Relaxed structures: Ba(110) on W-ended WC(0001) (tungsten carbide structure)

The metal film is strained to fit the substrate, and the learned potential PET-MAD placed it. DFT then relaxed the substrate's upper half and the film's two nearest planes, with the rest of the film rigid.

The strained film alone (28 Ba atoms), relaxed in r2SCAN+rVV10:
28
Lattice="4.36 2.5173 0 -14.5334 20.1382 0 0 0 31.4765" pbc="T T F"
Ba -0.033 0.39 15.484
Ba 0.367 4.737 15.485
Ba -3.551 6.542 15.47
Ba -3.144 10.843 15.482
Ba -7.124 12.621 15.48
Ba -6.648 16.942 15.48
Ba -10.588 18.749 15.47
Ba 2.163 1.656 19.005
Ba -1.78 3.453 19.009
Ba -1.365 7.772 19
Ba -5.317 9.572 19.007
Ba -4.905 13.877 19.006
Ba -8.835 15.677 19.006
Ba -8.42 19.998 18.999
Ba -0.014 0.39 22.593
Ba 0.401 4.706 22.593
Ba -3.543 6.504 22.593
Ba -3.128 10.819 22.593
Ba -7.073 12.617 22.593
Ba -6.658 16.933 22.593
Ba -10.602 18.731 22.593
Ba 2.166 1.649 26.134
Ba -1.779 3.447 26.134
Ba -1.363 7.762 26.134
Ba -5.308 9.56 26.134
Ba -4.893 13.876 26.134
Ba -8.838 15.674 26.134
Ba -8.422 19.989 26.134

The substrate's slab alone (51 C and 51 W atoms), relaxed in r2SCAN+rVV10:
102
Lattice="4.36 2.5173 0 -14.5334 20.1382 0 0 0 31.4765" pbc="T T F"
C 1.447 0.84 5.5
C -0.007 3.357 5.5
C 2.9 3.357 5.5
C -1.46 5.874 5.5
C 1.447 5.874 5.5
C -5.82 8.392 5.5
C -2.913 8.392 5.5
C -0.007 8.392 5.5
C -7.273 10.909 5.5
C -4.367 10.909 5.5
C -8.727 13.426 5.5
C -5.82 13.426 5.5
C -10.18 15.943 5.5
C -7.273 15.944 5.5
C -11.633 18.461 5.5
C -8.727 18.461 5.5
C -10.18 20.978 5.5
W -1.456 2.518 6.59
W 1.45 2.518 6.59
W 4.357 2.518 6.59
W -2.91 5.036 6.59
W -0.003 5.036 6.59
W -4.363 7.553 6.59
W -1.456 7.553 6.59
W -5.817 10.07 6.59
W -2.91 10.07 6.59
W -7.27 12.587 6.59
W -4.363 12.587 6.59
W -8.723 15.105 6.59
W -5.817 15.105 6.59
W -10.177 17.622 6.59
W -7.27 17.622 6.59
W -11.63 20.139 6.59
W -8.723 20.139 6.59
C 1.453 0.839 8.089
C 0 3.356 8.089
C 2.907 3.356 8.089
C -1.453 5.874 8.089
C 1.453 5.874 8.089
C -5.813 8.391 8.089
C -2.907 8.391 8.089
C 0 8.391 8.089
C -7.267 10.908 8.089
C -4.36 10.908 8.089
C -8.72 13.425 8.089
C -5.813 13.425 8.089
C -10.173 15.943 8.089
C -7.267 15.943 8.089
C -11.627 18.46 8.089
C -8.72 18.46 8.089
C -10.173 20.977 8.089
W -1.455 2.517 9.458
W 1.451 2.517 9.458
W 4.358 2.517 9.458
W -2.909 5.034 9.458
W -0.002 5.034 9.458
W -4.362 7.552 9.458
W -1.455 7.552 9.458
W -5.815 10.069 9.458
W -2.909 10.069 9.458
W -7.269 12.586 9.458
W -4.362 12.586 9.458
W -8.722 15.103 9.458
W -5.815 15.103 9.458
W -10.175 17.621 9.458
W -7.269 17.621 9.458
W -11.629 20.138 9.458
W -8.722 20.138 9.458
C 1.45 0.839 10.904
C -0.003 3.356 10.904
C 2.904 3.356 10.904
C -1.456 5.874 10.904
C 1.45 5.874 10.904
C -5.816 8.391 10.904
C -2.91 8.391 10.904
C -0.003 8.391 10.904
C -7.27 10.908 10.904
C -4.363 10.908 10.904
C -8.723 13.425 10.904
C -5.816 13.425 10.904
C -10.176 15.943 10.904
C -7.27 15.943 10.904
C -11.63 18.46 10.904
C -8.723 18.46 10.904
C -10.176 20.977 10.904
W -1.455 2.517 12.258
W 1.452 2.517 12.258
W 4.358 2.517 12.258
W -2.908 5.034 12.258
W -0.002 5.034 12.258
W -4.362 7.552 12.258
W -1.455 7.552 12.258
W -5.815 10.069 12.258
W -2.908 10.069 12.258
W -7.268 12.586 12.258
W -4.362 12.586 12.258
W -8.722 15.103 12.258
W -5.815 15.104 12.258
W -10.175 17.621 12.258
W -7.268 17.621 12.258
W -11.628 20.138 12.258
W -8.722 20.138 12.258

The strained film alone (28 Ba atoms), relaxed in r2SCAN+rVV10:
28
Lattice="4.36 2.5173 0 -14.5334 20.1382 0 0 0 31.4765" pbc="T T F"
Ba 0.868 0.945 14.316
Ba 1.283 5.261 14.316
Ba -2.662 7.059 14.316
Ba -2.247 11.374 14.316
Ba -6.192 13.172 14.316
Ba -10.136 14.97 14.316
Ba -9.721 19.285 14.316
Ba 3.043 2.19 17.756
Ba -0.902 3.988 17.756
Ba -0.486 8.303 17.756
Ba -4.431 10.101 17.756
Ba -8.376 11.899 17.756
Ba -7.961 16.215 17.756
Ba -11.906 18.013 17.756
Ba 0.867 0.934 21.336
Ba 1.282 5.25 21.336
Ba -2.663 7.048 21.336
Ba -2.248 11.363 21.336
Ba -6.192 13.161 21.336
Ba -10.137 14.959 21.336
Ba -9.722 19.274 21.336
Ba 3.047 2.193 24.878
Ba -0.898 3.991 24.878
Ba -0.483 8.306 24.878
Ba -4.428 10.104 24.878
Ba -8.372 11.902 24.878
Ba -7.957 16.218 24.878
Ba -11.902 18.016 24.878
